Relaxed structures: Fm-3m Au(111) on Fd-3m MgCu2(111)

3 cells of Au(111) on 1 of MgCu2(111), with [11-2] along [10-1]; the film is strained by −2.5% and −2.5% in the plane and +3.4% along its normal. The learned potential PET-MAD placed the film on the substrate, for up to three pairs of terminations. DFT then relaxed up to 6 Å on each side of the interface, with the rest of the substrate held and the rest of the film rigid, and the same atoms of each slab alone.

The interface (Au15Cu12Mg6), relaxed in r2SCAN+rVV10:
33
Lattice="4.9071 0 0 -2.4536 4.2497 0 0 0 35.84" pbc="T T F"
Mg 2.45 4.249 6.718
Cu -0.001 2.834 7.135
Mg 2.452 1.415 7.649
Cu -0.002 1.418 9.127
Cu -1.229 3.538 9.126
Cu 1.224 3.542 9.128
Mg 2.453 1.416 10.644
Cu 2.453 4.249 11.117
Mg 0 2.833 11.6
Cu 1.232 0.703 13.102
Cu 3.686 0.706 13.103
Cu 2.461 2.832 13.102
Mg 0.006 2.83 14.606
Cu 2.453 1.417 15.094
Mg 0.001 0 15.636
Cu -1.219 2.133 17.072
Cu 1.217 2.127 17.06
Cu 0.004 4.24 17.072
Au -2.449 4.249 18.37
Au 0 2.831 19.349
Au 2.45 1.414 19.351
Au 1.631 0 21.699
Au -0.797 1.401 21.691
Au 1.648 2.839 21.699
Au 3.295 0.003 24.151
Au 0.841 1.419 24.151
Au -1.613 2.836 24.151
Au 2.478 1.413 26.613
Au 0.025 2.83 26.613
Au -2.429 4.246 26.613
Au -0.791 1.414 29.138
Au 1.663 2.83 29.138
Au -0.791 4.247 29.138

The strained slab of Fm-3m Au(111) alone (Au15), relaxed in r2SCAN+rVV10:
15
Lattice="4.9071 0 0 -2.4536 4.2497 0 0 0 23.04" pbc="T T F"
Au 2.455 1.398 6.585
Au 0.002 2.815 6.585
Au 2.455 4.231 6.584
Au 4.097 1.401 9.092
Au 1.643 2.818 9.092
Au -0.811 4.234 9.092
Au 0.84 1.411 11.526
Au -1.614 2.827 11.526
Au 0.84 4.244 11.526
Au 2.477 1.405 13.988
Au 0.023 2.822 13.988
Au -2.43 4.238 13.988
Au -0.793 1.406 16.513
Au 1.661 2.822 16.513
Au -0.793 4.239 16.513

The interface (Au15Cu12Mg6), relaxed in r2SCAN+rVV10:
33
Lattice="4.9071 0 0 -2.4536 4.2497 0 0 0 35.84" pbc="T T F"
Cu 2.451 0.022 6.911
Cu 1.243 2.114 6.912
Cu 3.661 2.115 6.912
Mg 2.452 4.248 8.202
Cu -0.001 2.834 8.825
Mg 2.454 1.415 9.326
Cu 0.001 1.415 10.794
Cu -1.228 3.543 10.794
Cu 1.23 3.544 10.793
Mg 2.457 1.415 12.283
Cu -2.443 4.245 12.786
Mg 0.005 2.831 13.307
Cu 1.249 0.719 14.778
Cu 3.673 0.709 14.775
Cu 2.463 2.812 14.776
Mg 0.005 2.826 16.353
Cu 2.467 1.407 16.867
Mg 2.458 4.24 16.961
Au -0.819 1.423 19.016
Au 1.612 2.784 19.008
Au -0.777 4.211 19
Au 0.827 1.397 21.502
Au -1.625 2.823 21.504
Au 0.837 4.229 21.506
Au 0.032 0.008 23.952
Au 2.486 1.425 23.952
Au 0.032 2.841 23.952
Au 1.67 0.002 26.415
Au -0.784 1.419 26.415
Au 1.67 2.836 26.415
Au 3.307 0.003 28.94
Au 0.854 1.42 28.94
Au -1.6 2.836 28.94

The interface (Au15Cu12Mg6), relaxed in r2SCAN+rVV10:
33
Lattice="4.9071 0 0 -2.4536 4.2497 0 0 0 38.4" pbc="T T F"
Cu 0 2.834 7.5
Mg 2.453 1.415 7.979
Cu -0.006 1.416 9.422
Cu -1.229 3.545 9.421
Cu 1.226 3.541 9.425
Mg 2.453 1.413 10.942
Cu 0 0.001 11.401
Mg 0.001 2.83 11.915
Cu 1.228 0.707 13.407
Cu 3.682 0.707 13.402
Cu 2.453 2.833 13.412
Mg -0.003 2.834 14.912
Cu 2.459 1.41 15.412
Mg 2.453 4.248 15.878
Cu 1.213 2.118 17.381
Cu 3.679 2.119 17.399
Cu -0.005 4.244 17.391
Mg 2.453 4.174 18.852
Au -0.007 2.866 19.644
Au 2.41 1.405 19.816
Au -0.147 0.706 21.299
Au 1.59 0.697 23.402
Au 1.524 3.492 23.443
Au -0.937 2.158 23.485
Au 3.178 0.724 25.908
Au 0.724 2.14 25.908
Au -1.73 3.557 25.908
Au -0.092 0.718 28.37
Au 2.361 2.135 28.37
Au -0.092 3.551 28.37
Au 1.546 0.719 30.895
Au -0.908 2.135 30.895
Au 1.546 3.552 30.895
